Relaxed crystal structures

Sr2FeWO6 (P21/c), relaxed in PBE:
{"group": "P2_1/c", "cell": {"a": 5.655, "b": 5.642, "c": 9.767, "beta": 125.34}, "sites": [["Sr", "4e", 0.2522, 0.0161, 0.7496], ["Fe", "2a", 0, 0, 0], ["W", "2d", 0.5, 0, 0.5], ["O", "4e", 0.2099, 0.0054, 0.2583], ["O", "4e", 0.2621, 0.7201, 0.0249], ["O", "4e", 0.3065, 0.236, 0.0252]]}

FeTiTaO6 (P-421m), relaxed in PBE:
{"group": "P-42_1m", "cell": {"a": 4.687, "c": 9.074}, "sites": [["Fe", "2c", 0, 0.5, 0.0772], ["Ti", "2c", 0, 0.5, 0.4117], ["Ta", "2c", 0, 0.5, 0.752], ["O", "4e", 0.2999, 0.7999, 0.0879], ["O", "4e", 0.3034, 0.8034, 0.4187], ["O", "4e", 0.3022, 0.8022, 0.7416]]}

FeHfTaO6 (P-421m), relaxed in PBE:
{"group": "P-42_1m", "cell": {"a": 4.788, "c": 9.303}, "sites": [["Fe", "2c", 0, 0.5, 0.0772], ["Hf", "2c", 0, 0.5, 0.4105], ["Ta", "2c", 0, 0.5, 0.7639], ["O", "4e", 0.3014, 0.8014, 0.0847], ["O", "4e", 0.3084, 0.8084, 0.4093], ["O", "4e", 0.296, 0.796, 0.7546]]}

Fe2Hf5O13 (C2/m), relaxed in PBE:
{"group": "C2/m", "cell": {"a": 11.144, "b": 4.004, "c": 13.014, "beta": 106.96}, "sites": [["Hf", "2a", 0, 0, 0], ["Hf", "4i", 0.2309, 0, 0.3088], ["Hf", "4i", 0.539, 0, 0.3869], ["Fe", "4i", 0.2997, 0, 0.0967], ["O", "2b", 0, 0.5, 0], ["O", "4i", 0.1671, 0, 0.9434], ["O", "4i", 0.1498, 0, 0.1447], ["O", "4i", 0.3895, 0, 0.2466], ["O", "4i", 0.6958, 0, 0.3244], ["O", "4i", 0.0754, 0, 0.373], ["O", "4i", 0.3818, 0, 0.4469]]}

FeHf2O5 (Cmcm), relaxed in PBE:
{"group": "Cmcm", "cell": {"a": 4.005, "b": 10.397, "c": 10.548}, "sites": [["Fe", "4c", 0, 0.1841, 0.25], ["Hf", "8f", 0, 0.1382, 0.5676], ["O", "4c", 0, 0.7801, 0.25], ["O", "8f", 0, 0.048, 0.1136], ["O", "8f", 0, 0.309, 0.0618]]}

Fe2Hf5O13 (P2/m), relaxed in PBE:
{"group": "P2/m", "cell": {"a": 4.9, "b": 3.232, "c": 17.237, "beta": 91.83}, "sites": [["Fe", "2m", 0.9331, 0, 0.0998], ["Hf", "2n", 0.4662, 0.5, 0.2168], ["Hf", "2m", 0.9839, 0, 0.3586], ["Hf", "1h", 0.5, 0.5, 0.5], ["O", "1a", 0, 0, 0], ["O", "2m", 0.2693, 0, 0.1625], ["O", "2n", 0.7624, 0.5, 0.1295], ["O", "2m", 0.6728, 0, 0.2714], ["O", "2n", 0.1742, 0.5, 0.3038], ["O", "2m", 0.2989, 0, 0.4449], ["O", "2n", 0.7951, 0.5, 0.4136]]}
